Relaxed surfaces of Bi13O20 (R3)

Miller indices refer to the conventional cell with roughly a = 14.6 Å, c = 17.9 Å. A slab's termination, or an adsorbate's site, needn't be the most stable one. Unless it was free, the lattice is the bulk crystal's, which may come from another functional.

A (0001) slab (52 Bi and 80 O atoms), relaxed in r2SCAN with the first 56 atoms held:
132
Lattice="14.5892 0 0 7.2946 12.6346 0 0 0 25.2818" pbc="T T F"
Bi 16.011 5.04 10.327
Bi 10.948 8.883 10.327
Bi 16.808 11.346 10.327
O 15.349 2.634 10.407
O 9.196 10.659 10.407
O 19.222 11.975 10.407
O 12.719 4.18 10.672
O 19.199 8.925 10.672
O 11.849 12.164 10.672
O 0 0 11.138
Bi 13.539 2.067 11.256
Bi 20.619 10.692 11.256
Bi 9.609 12.511 11.256
Bi 8.299 2.294 11.462
Bi 5.131 4.3 11.462
Bi 8.453 6.041 11.462
Bi 14.589 8.423 11.602
O 7.295 4.212 11.937
O 14.616 6.415 11.899
O 12.836 9.404 11.899
O 16.315 9.451 11.899
O 17.116 4.599 12.046
O 10.014 8.147 12.046
O 16.638 12.524 12.046
O 6.474 1.532 12.098
O 10.025 4.841 12.098
Bi 12.102 5.529 12.091
O 5.385 6.262 12.098
Bi 18.339 7.717 12.091
Bi 13.326 12.024 12.091
O 14.597 2.951 13.184
O 9.846 11.153 13.184
O 19.325 11.166 13.184
Bi 10.978 0.487 13.331
Bi 2.227 2.884 13.331
Bi 8.679 9.264 13.331
O 9.113 2.206 13.597
O 4.649 3.639 13.597
O 8.122 6.789 13.597
O 4.493 0.569 13.75
O 11.85 3.606 13.75
O 5.541 8.459 13.75
O 14.589 8.423 13.908
Bi 0 0 14.184
Bi 15.708 6.355 14.297
Bi 12.239 8.488 14.297
Bi 15.82 10.426 14.297
Bi 5.803 2.175 14.519
Bi 9.804 3.938 14.519
Bi 6.276 6.522 14.519
O 16.483 4.122 14.97
O 13.849 5.757 14.967
O 9.917 8.934 14.97
O 17.268 9.115 14.967
O 12.65 10.397 14.967
O 17.367 12.214 14.97
O 9.499 2.886 7.361
O 5.044 2.965 7.361
O 7.34 6.784 7.361
Bi 8.387 0.92 7.63
Bi 3.898 4.911 7.63
Bi 9.599 6.803 7.63
Bi 7.295 4.212 7.789
O 5.988 0.162 7.905
O 11.455 5.105 7.905
O 16.451 6.166 7.921
O 4.441 7.368 7.905
O 11.703 7.939 7.921
O 15.613 11.164 7.921
O 0 0 8.241
Bi 12.37 0.029 8.428
Bi 1.135 1.908 8.428
Bi 8.379 10.698 8.428
Bi 12.965 6.481 8.58
Bi 17.083 7.987 8.58
Bi 13.72 10.801 8.58
O 2.61 0.626 9.037
Bi 5.021 1.644 8.998
O 12.742 1.947 9.037
Bi 10.655 3.527 8.998
Bi 6.208 7.464 8.998
O 6.532 10.061 9.037
O 9.803 0.593 9.148
O 7.287 2.367 9.081
O 2.907 3.848 9.148
O 5.701 5.14 9.081
O 8.896 5.127 9.081
O 9.174 8.193 9.148
O 14.589 8.423 9.57
O 11.828 6.823 10.379
O 17.356 6.832 10.379
O 14.584 11.615 10.379
Bi 13.42 3.376 15.076
Bi 19.545 9.934 15.076
Bi 10.803 11.959 15.076
O 1.573 0.927 15.272
O 13 0.899 15.272
O 7.295 4.212 15.334
O 7.311 10.809 15.272
O 4.483 2.569 16.203
O 10.123 2.598 16.203
O 7.278 7.468 16.203
O 16.426 6.507 16.406
O 12.011 7.79 16.406
O 15.33 10.972 16.406
Bi 8.86 0.753 16.536
Bi 3.517 4.585 16.536
Bi 9.507 7.296 16.536
O 11.99 4.7 16.713
O 19.113 8.034 16.713
O 12.665 12.535 16.713
O 14.589 8.423 16.795
Bi 13.479 6.454 17.025
Bi 16.85 8.446 17.025
Bi 13.439 10.37 17.025
Bi 12.447 0.165 17.333
Bi 1.214 1.773 17.333
Bi 8.223 10.697 17.333
Bi 7.295 4.212 17.358
O 2.787 0.526 17.812
O 12.74 2.151 17.812
O 7.238 2.266 17.822
O 9.008 5.135 17.822
O 5.638 5.234 17.822
O 6.357 9.957 17.812
O 0 0 17.947
O 10.258 0.6 18.004
Bi 4.697 1.433 17.996
Bi 11 3.352 17.996
O 2.685 3.451 18.004
Bi 6.187 7.85 17.996
O 8.94 8.584 18.004

A (0001) slab (52 Bi and 80 O atoms), relaxed in r2SCAN with the first 60 atoms held:
132
Lattice="14.5892 0 0 7.2946 12.6346 0 0 0 25.6719" pbc="T T F"
O 15.417 2.578 10.567
O 9.113 10.629 10.567
O 19.238 12.062 10.567
O 12.836 4.248 10.72
O 19.082 8.992 10.72
O 11.85 12.029 10.72
O 7.295 4.212 10.878
Bi 14.589 8.423 11.154
Bi 8.414 2.144 11.267
Bi 4.944 4.276 11.267
Bi 8.526 6.215 11.267
Bi 13.571 2.31 11.489
Bi 20.392 10.598 11.489
Bi 9.804 12.361 11.489
O 6.554 1.545 11.937
O 17.212 4.722 11.94
O 9.974 4.904 11.937
O 5.356 6.186 11.937
O 10.073 8.002 11.94
O 16.483 12.545 11.94
Bi 12.195 5.732 12.032
Bi 18.117 7.695 12.032
Bi 13.456 11.842 12.032
O 14.468 6.599 12.214
O 16.229 9.23 12.214
O 13.07 9.44 12.214
O 0 0 12.488
Bi 10.948 0.46 13.25
Bi 2.219 2.923 13.25
O 14.604 3.307 13.184
Bi 8.717 9.251 13.25
O 10.151 10.968 13.184
O 19.012 10.994 13.184
O 9.196 2.236 13.331
O 4.633 3.552 13.331
O 8.054 6.846 13.331
O 4.61 0.502 13.596
O 11.849 3.741 13.596
O 5.424 8.391 13.596
O 7.295 4.212 14.062
Bi 6.03 2.269 14.179
Bi 9.609 4.088 14.179
Bi 6.244 6.278 14.179
Bi 15.594 6.505 14.385
Bi 12.426 8.512 14.385
Bi 15.748 10.252 14.385
Bi 0 0 14.525
O 1.726 1.028 14.822
O 12.836 0.981 14.822
O 7.321 10.626 14.822
O 14.589 8.423 14.86
Bi 13.326 3.601 15.014
O 16.638 4.101 14.969
O 13.769 5.744 15.022
O 9.822 8.81 14.969
O 17.32 9.052 15.022
Bi 19.397 9.74 15.014
O 12.679 10.473 15.022
Bi 11.045 11.928 15.014
O 17.308 12.358 14.969
O 5.829 0.048 7.634
Bi 8.223 0.723 7.57
O 11.633 5.024 7.634
Bi 3.809 5.151 7.57
O 16.518 6.253 7.614
Bi 9.851 6.76 7.57
O 4.421 7.563 7.634
O 11.745 7.837 7.614
O 15.504 11.179 7.614
O 5.678 3.248 7.872
O 8.937 3.293 7.872
O 7.268 6.093 7.872
Bi 13.228 6.582 8.261
Bi 16.865 8.165 8.261
O 14.589 8.423 8.251
Bi 13.675 10.523 8.261
Bi 12.398 0.081 8.584
Bi 1.165 1.857 8.584
Bi 7.295 4.212 8.614
Bi 8.32 10.697 8.584
O 9.882 0.373 8.944
O 2.676 3.89 8.944
O 9.325 8.372 8.944
O 0 0 8.979
O 2.695 0.6 9.078
Bi 5.075 1.286 9.105
O 12.722 2.033 9.078
Bi 10.938 3.752 9.105
Bi 5.871 7.597 9.105
O 6.467 10.001 9.078
O 7.298 1.473 9.33
O 4.921 5.578 9.33
O 9.665 5.584 9.33
O 12.253 7.01 10.183
O 16.981 7.106 10.183
O 14.534 11.153 10.183
Bi 15.984 5.048 10.265
Bi 10.968 8.903 10.265
Bi 16.815 11.319 10.265
O 4.817 2.837 16.115
O 9.724 2.753 16.115
O 7.343 7.045 16.115
Bi 8.638 0.889 16.55
Bi 3.746 4.71 16.55
Bi 9.5 7.036 16.55
O 11.872 4.8 16.619
O 15.927 6.705 16.596
O 19.085 7.881 16.619
O 12.432 8.123 16.596
O 15.408 10.441 16.596
O 12.81 12.588 16.619
O 0 0 16.662
Bi 12.123 0.261 16.984
Bi 1.459 2.005 16.984
Bi 7.295 4.212 16.982
Bi 8.302 10.368 16.984
Bi 13.704 6.546 17.277
Bi 16.657 8.595 17.277
Bi 13.406 10.128 17.277
O 2.915 0.685 17.441
O 12.539 2.182 17.441
O 6.43 9.768 17.441
Bi 4.941 1.523 17.845
O 7.3 2.253 17.83
Bi 10.8 3.518 17.845
O 5.596 5.186 17.83
O 8.988 5.195 17.83
Bi 6.143 7.594 17.845
O 10.154 0.647 17.896
O 2.778 3.518 17.896
O 8.952 8.47 17.896
O 14.589 8.423 18.14

A (02-21) slab (52 Bi and 80 O atoms), relaxed in r2SCAN with the first 59 atoms held:
132
Lattice="14.5851 0 0 -7.2885 12.6334 0 0 0 25.6645" pbc="T T F"
O 4.374 0.574 10.572
Bi 3.481 3.515 10.6
O 11.58 3.975 10.616
O 5.22 8.465 10.574
O 7.858 10.122 10.577
O 1.734 2.162 10.657
O 5.631 5.172 10.676
O 14.293 0.16 11.086
Bi 1.262 6.534 11.131
Bi -2.682 8.374 11.139
Bi 0.818 10.716 11.076
Bi 5.995 10.813 11.198
Bi 1.948 0.184 11.271
Bi 12.993 2.132 11.277
Bi 7.293 4.212 11.355
O 8.901 0.189 11.825
O 9.864 8.01 11.764
O 2.573 4.838 11.926
O -2.058 6.584 11.997
O -1.002 11.028 12.037
O 9.176 3.124 12.124
O 2.475 7.942 12.061
Bi 5.613 0.851 12.184
Bi 10.688 4.965 12.193
Bi 4.973 7.274 12.263
O 4.288 2.649 12.479
O 7.161 7.604 12.454
O 11.775 1.623 13.186
O 6.942 4.383 13.347
Bi 3.389 12.217 13.342
Bi 0.927 3.635 13.458
O 4.536 9.039 13.52
O 1.693 10.61 13.473
O 1.596 0.833 13.596
O -2.266 4.382 13.563
O 0.523 5.756 13.593
O -2.9 9.143 13.561
Bi -5.025 9.988 13.554
O -2.907 12.308 13.558
O -0.147 8.491 13.746
O 7.252 10.765 13.794
Bi 4.564 4.146 14.119
Bi -1.306 6.616 14.13
Bi 2.072 8.686 14.079
Bi -1.301 10.351 14.12
Bi 14.262 0.187 14.201
Bi 8.337 2.316 14.203
Bi 8.101 6.617 14.247
O 9.657 0.65 14.804
O 2.456 3.797 14.86
O 8.947 8.527 14.898
O 9.641 3.71 14.991
O 6.244 6.977 15.046
O 5.288 2.452 15.108
Bi 11.943 2.986 15.056
Bi 3.422 0.522 15.195
Bi 5.716 9.473 15.18
O -0.284 3.119 15.253
O 4.452 11.329 15.265
O 14.431 0.162 7.432
O 5.477 0.231 7.57
O 11.404 4.967 7.565
Bi -3.88 7.723 7.6
O 4.504 7.71 7.593
Bi 0.641 12.142 7.581
O 7.034 4.372 7.722
Bi 2.393 5.73 7.662
O 7.907 1.634 7.815
O 8.955 6.497 7.762
O -0.17 6.572 7.808
O -1.872 9.493 7.787
O 1.499 9.462 7.765
O 4.295 4.872 8.088
Bi 12.443 0.441 8.198
Bi 6.049 2.448 8.219
Bi 9.236 4.518 8.207
Bi -0.189 8.523 8.269
Bi 7.946 10.918 8.314
Bi 1.066 1.943 8.42
Bi 5.893 6.114 8.493
O -0.974 2.22 8.929
O 1.635 4.246 8.89
O -4.849 9.035 8.882
O 2.269 12.268 8.913
Bi -1.764 5.13 9.007
Bi 3.614 8.887 8.987
O 5.758 11.145 9.024
Bi -2.526 11.597 9.006
O -5.356 12.434 9.028
O -2.858 6.988 9.351
O 2.549 7.008 9.389
O -0.384 11.583 9.4
Bi 9.466 1.388 10.211
O 11.651 0.841 10.28
O 6.834 2.491 10.311
O 8.673 5.28 10.261
O -0.119 8.519 10.3
Bi 8.285 7.95 10.438
O -4.625 11.08 15.335
O 0.049 0.153 16.236
O 5.271 0.056 16.442
O 7.916 1.892 16.433
O -2.743 4.778 16.441
O 4.269 5.031 16.397
Bi 1.974 5.969 16.448
O 4.228 8.123 16.38
O 9.071 6.358 16.496
O -0.283 6.739 16.471
Bi -3.646 7.897 16.638
O 1.509 9.498 16.578
O -1.743 9.591 16.585
Bi 1.004 11.712 16.667
O 7.015 4.455 16.758
Bi 0.677 2.35 17.031
Bi 9.183 4.38 17.022
Bi 5.679 6.356 17.018
Bi 6.044 2.418 17.054
Bi -5.836 10.889 17.16
Bi 4.694 12.242 17.21
O 0.907 4.515 17.524
O 5.293 10.367 17.67
O -4.542 12.361 17.687
Bi -0.453 8.357 17.839
O -4.436 9.382 17.805
O 2.727 11.767 17.811
O -1.156 2.728 17.867
Bi -1.292 4.951 17.953
Bi 3.156 9.074 17.96
Bi -2.347 11.278 17.975
O 2.228 7.105 18.177
O -2.352 7.318 18.236
O -0.212 11.412 18.333

A (12-32) slab (78 Bi and 120 O atoms), relaxed in r2SCAN with the first 79 atoms held:
198
Lattice="14.5851 0 0 -0.0041 17.8672 0 0 0 26.9874" pbc="T T F"
Bi 5.978 2.772 11.225
Bi 0.8 2.889 11.224
O 6.961 5.083 11.223
O 5.28 9.707 11.178
Bi 5.983 11.751 11.238
O 5.226 0.639 11.256
Bi 8.329 8.801 11.313
Bi 0.806 11.629 11.335
O 7.239 14.348 11.286
Bi 8.543 17.641 11.306
O 1.68 14.027 11.441
O 1.725 5.255 11.467
Bi 12.985 5.875 11.497
Bi 13.272 14.674 11.7
O 7.846 11.131 11.929
O 11.767 7.784 12.006
O 7.807 2.235 12.084
Bi 9.448 4.963 12.088
Bi 9.548 14.108 12.063
O 1.391 17.038 12.414
Bi 5.704 15.734 12.579
O 12.911 17.185 12.668
O 11.551 5.056 12.759
Bi 5.605 6.782 12.778
O 1.587 8.194 12.797
Bi 3.387 0.835 12.875
O 11.672 14.114 12.908
O 9.857 0.568 13.002
O 9.649 9.402 12.979
O 4.524 14.074 13.012
O 4.366 5.169 13.055
Bi 3.414 9.793 13.108
Bi 1.94 5.869 13.445
O 8.892 6.422 13.44
Bi 14.254 8.799 13.443
Bi 2.059 14.633 13.366
O 14.227 1.99 13.457
O 5.019 2.205 13.458
O 14.285 5.684 13.469
O 0.068 10.872 13.534
O 8.935 15.451 13.525
O 5.208 11.128 13.586
O 14.426 14.299 13.56
Bi 14.574 17.864 13.629
Bi 11.848 2.761 13.695
Bi 11.891 11.692 13.677
O 4.276 17.125 13.865
O 9.74 3.502 14.043
Bi 10.67 7.939 14.046
O 4.373 8.156 13.954
O 9.852 12.317 14.041
O 2.34 3.633 14.13
O 2.463 12.615 14.11
Bi 8.211 2.1 14.205
Bi 8.194 11.049 14.162
Bi 10.761 17.109 14.325
O 7.148 13.007 14.447
O 1.876 0.766 14.716
O 7 3.894 14.721
Bi 4.961 12.816 14.777
Bi 4.642 3.698 14.854
O 11.733 9.862 14.933
O 6.232 15.599 15.075
O 11.573 1.121 15.191
O 6.278 6.635 15.235
O 2.694 10.035 15.19
O 12.572 3.75 15.389
Bi 13.276 5.795 15.45
Bi 13.267 14.683 15.436
Bi 8.088 14.8 15.435
O 14.249 16.994 15.434
Bi 1.036 2.845 15.524
Bi 8.099 5.673 15.546
O 14.532 8.392 15.497
Bi 1.25 11.684 15.517
O 12.515 12.55 15.468
O 8.973 8.071 15.652
O 9.014 17.165 15.678
Bi 5.688 17.786 15.708
O 8.323 2.071 7.114
O 8.137 10.877 7.245
Bi 6.222 11.891 7.415
Bi 6.283 2.895 7.45
O 0.826 0.427 7.725
O 0.741 9.337 7.702
Bi 2.249 1.928 7.942
Bi 2.149 10.846 7.951
O 4.696 1.726 8.305
O 8.771 5.053 8.334
O 5.688 4.884 8.438
O 4.783 10.753 8.376
O 5.492 14.072 8.362
O 8.936 14.264 8.522
Bi 13.16 3.754 8.685
O 11.993 2.109 8.848
Bi 9.299 2.553 8.834
Bi 10.584 6.845 8.762
O 11.856 11.129 8.839
Bi 9.297 11.54 8.815
Bi 13.138 12.694 8.765
O 2.498 15.822 8.809
O 2.533 6.921 8.873
Bi 10.789 15.902 8.937
O 1.126 3.331 9.131
O 0.986 12.138 9.127
O 12.27 8.051 9.288
Bi 7.155 14.73 9.28
O 7.157 2.561 9.401
Bi 7.241 5.83 9.355
O 6.852 7.799 9.37
Bi 4.619 8.69 9.423
O 7.156 12.131 9.367
Bi 4.653 17.61 9.402
O 11.702 5.209 9.517
Bi 0.798 8.241 9.463
O 7.022 16.733 9.486
Bi 0.831 17.21 9.513
O 11.776 14.171 9.627
O 12.515 16.957 9.631
O 2.488 9.686 9.744
O 9.707 0.573 9.795
O 2.576 0.745 9.755
O 9.55 9.615 9.843
Bi 3.245 14.272 9.848
Bi 3.317 5.428 10.003
O 9.337 6.793 10.519
O 14.373 1.097 10.553
Bi 12.004 9.606 10.623
Bi 12.233 0.843 10.68
O 14.267 9.83 10.733
O 13.492 3.702 10.805
O 13.534 12.591 10.931
O 4.295 15.785 10.927
O 9.939 15.954 10.916
O 4.291 7.037 11.022
Bi 5.955 8.702 15.811
Bi 2.181 8.172 16.243
O 0.56 5.153 16.272
O 0.529 14.075 16.269
Bi 2.116 16.847 16.292
O 8.621 2.268 16.694
O 5.365 2.261 16.845
O 8.291 10.942 16.82
Bi 12.877 9.902 16.909
O 4.074 17.497 16.948
O 2.543 3.283 17.042
O 11.823 8.049 17.114
O 4.393 8.198 17.133
O 2.645 12.52 17.117
Bi 10.529 12.705 17.15
Bi 12.913 0.967 17.164
Bi 10.619 3.767 17.286
O 11.716 17.066 17.265
O 5.384 10.92 17.442
O 7.056 8.094 17.6
Bi 9.219 8.919 17.562
O 6.906 17.621 17.632
O 1.366 0.345 17.684
O 7.121 4.899 17.732
O 12.232 14.056 17.716
Bi 9.278 17.752 17.682
O 12.331 5.182 17.785
O 1.584 9.39 17.828
O 11.187 10.859 17.773
O 7.031 14.395 17.928
Bi 4.647 5.597 17.988
O 11.387 2.063 18.099
Bi 7.265 2.787 18.117
Bi 4.845 14.774 18.1
Bi 3.754 2.098 18.245
O 2.351 15.491 18.236
O 9.704 15.617 18.246
Bi 1.004 13.938 18.307
Bi 0.966 5.006 18.366
O 2.551 6.304 18.361
O 9.676 6.699 18.443
Bi 3.659 11.366 18.526
Bi 7.327 11.655 18.55
O 14.265 15.643 18.725
O 14.422 6.767 18.773
Bi 12.038 6.955 18.864
Bi 11.973 15.744 18.899
O 9.381 12.859 18.962
O 9.237 3.858 19.066
Bi 5.694 8.673 19.137
O 13.413 9.263 19.133
O 13.442 0.33 19.234
O 4.46 3.835 19.169
O 4.493 13.103 19.307
Bi 8.225 5.672 19.463
Bi 0.665 8.562 19.534
Bi 0.684 17.345 19.479
O 5.654 6.568 19.559
O 7.512 9.779 19.579
Bi 8.331 14.725 19.565
Bi 6.249 17.681 19.666
O 5.295 15.868 19.795
O 8.117 17.025 20.016

A (11-20) slab (52 Bi and 80 O atoms), relaxed in r2SCAN with the first 56 atoms held:
132
Lattice="10.3147 0 0 -0.0058 14.5851 0 0 0 29.2047" pbc="T T F"
O 4.899 2.367 11.757
O 10.13 9.866 11.824
Bi 5.226 10.717 12.002
Bi 10.182 3.395 12.116
Bi 3.192 1.046 12.228
Bi 8.286 8.554 12.155
Bi 6.816 0.912 12.419
Bi 1.682 8.22 12.381
O 6.198 7.371 12.637
O 1.005 14.235 12.723
O 6.387 12.511 12.815
O 1.134 5.027 12.898
O 8.747 5.234 12.891
O 3.6 12.582 13.045
Bi 6.79 4.61 13.224
Bi 1.646 11.857 13.216
Bi 3.136 4.651 13.312
O 7.449 2.571 13.524
O 3.14 7.009 13.549
Bi 8.334 12.265 13.507
O 2.359 9.749 13.62
O 2.508 2.349 13.676
O 0.028 7.815 13.716
O 7.673 9.767 13.727
O 5.04 0.563 13.775
O 8.174 14.452 13.853
Bi 4.84 8.109 14.525
Bi 10.021 0.808 14.747
Bi 9.952 5.986 14.65
Bi 4.829 13.286 14.68
O 8.199 7.144 15.42
O 5.141 6.288 15.49
O 2.516 4.375 15.552
O 7.56 4.391 15.645
O 2.206 11.56 15.63
O 7.619 11.828 15.552
O 10.183 13.537 15.607
O 3.147 14.295 15.732
Bi 8.231 9.363 15.805
Bi 3.24 1.949 15.897
Bi 1.606 9.457 15.941
Bi 6.868 2.266 16.128
O 8.837 1.654 16.382
O 3.552 8.902 16.353
O 6.31 8.984 16.421
O 1.27 1.734 16.538
O 0.97 6.97 16.539
Bi 6.897 5.99 16.8
O 6.367 14.543 16.773
Bi 3.22 5.614 17.028
Bi 1.648 12.994 17.027
Bi 4.922 10.68 17.241
Bi 8.224 13.008 17.158
Bi 0.132 3.481 17.273
O 4.975 4.383 17.471
O 10.077 11.58 17.551
Bi 5.5 0.857 7.591
Bi 10.215 8.18 7.616
O 7.588 0.166 7.789
O 5.169 13.514 8.236
O 7.599 4.053 8.314
O 10.091 6.283 8.265
O 2.288 3.987 8.439
O 2.739 11.177 8.403
O 7.812 11.549 8.517
Bi 1.785 1.976 8.64
Bi 3.331 9.027 8.592
Bi 8.413 2.084 8.749
O 3.308 6.817 8.947
Bi 6.87 9.62 8.904
O 3.759 1.477 8.97
O 8.853 8.95 8.976
O 1.267 8.856 9.085
O 1.014 14.085 9.197
O 6.396 1.765 9.373
Bi 7.019 13.177 9.421
O 6.539 7.404 9.529
Bi 8.256 5.533 9.606
Bi 3.286 12.739 9.56
Bi 1.793 5.555 9.688
Bi 4.963 3.495 9.967
Bi 0.111 10.928 10.02
O 9.795 4.009 10.217
O 5.144 11.754 10.218
O 4.12 9.021 10.598
O 1.389 1.859 10.811
Bi 5.008 6.952 10.844
O 8.868 1.211 10.882
Bi 0.108 14.457 10.923
O 6.627 4.551 11.033
O 7.088 10.004 11.004
O 9.294 12.747 11.046
O 3.244 4.563 11.07
O 1.909 11.605 11.06
O 4.089 1.575 18.113
O 1.257 9.152 18.209
O 7.063 2.679 18.256
O 1.92 4.33 18.333
Bi 0.062 7.253 18.325
O 3.084 11.678 18.341
O 9.066 5.626 18.38
O 8.894 8.642 18.441
O 6.792 11.758 18.373
Bi 4.97 14.248 18.376
O 4.892 9.746 19.093
O 10.068 2.864 19.196
Bi 5.179 3.323 19.297
Bi 10.236 10.493 19.378
Bi 1.883 0.988 19.634
Bi 3.194 8.363 19.645
Bi 8.287 1.502 19.662
O 6.473 14.514 19.794
O 6.401 5.217 19.88
Bi 6.851 8.449 19.865
O 1.087 6.844 19.983
O 3.25 14.125 20.285
O 3.762 5.28 20.383
Bi 3.196 11.875 20.436
O 1.121 12.294 20.419
O 8.797 12.773 20.408
Bi 1.838 4.466 20.478
Bi 8.431 5.004 20.507
Bi 6.826 12.123 20.464
O 2.727 2.557 20.674
O 2.273 9.852 20.703
O 7.633 10.137 20.751
O 7.654 2.99 20.954
O 0.275 0.549 21.099
O 4.905 7.935 21.082
O 7.491 6.928 21.426
Bi 5.435 6.019 21.672
Bi 10.243 13.286 21.813
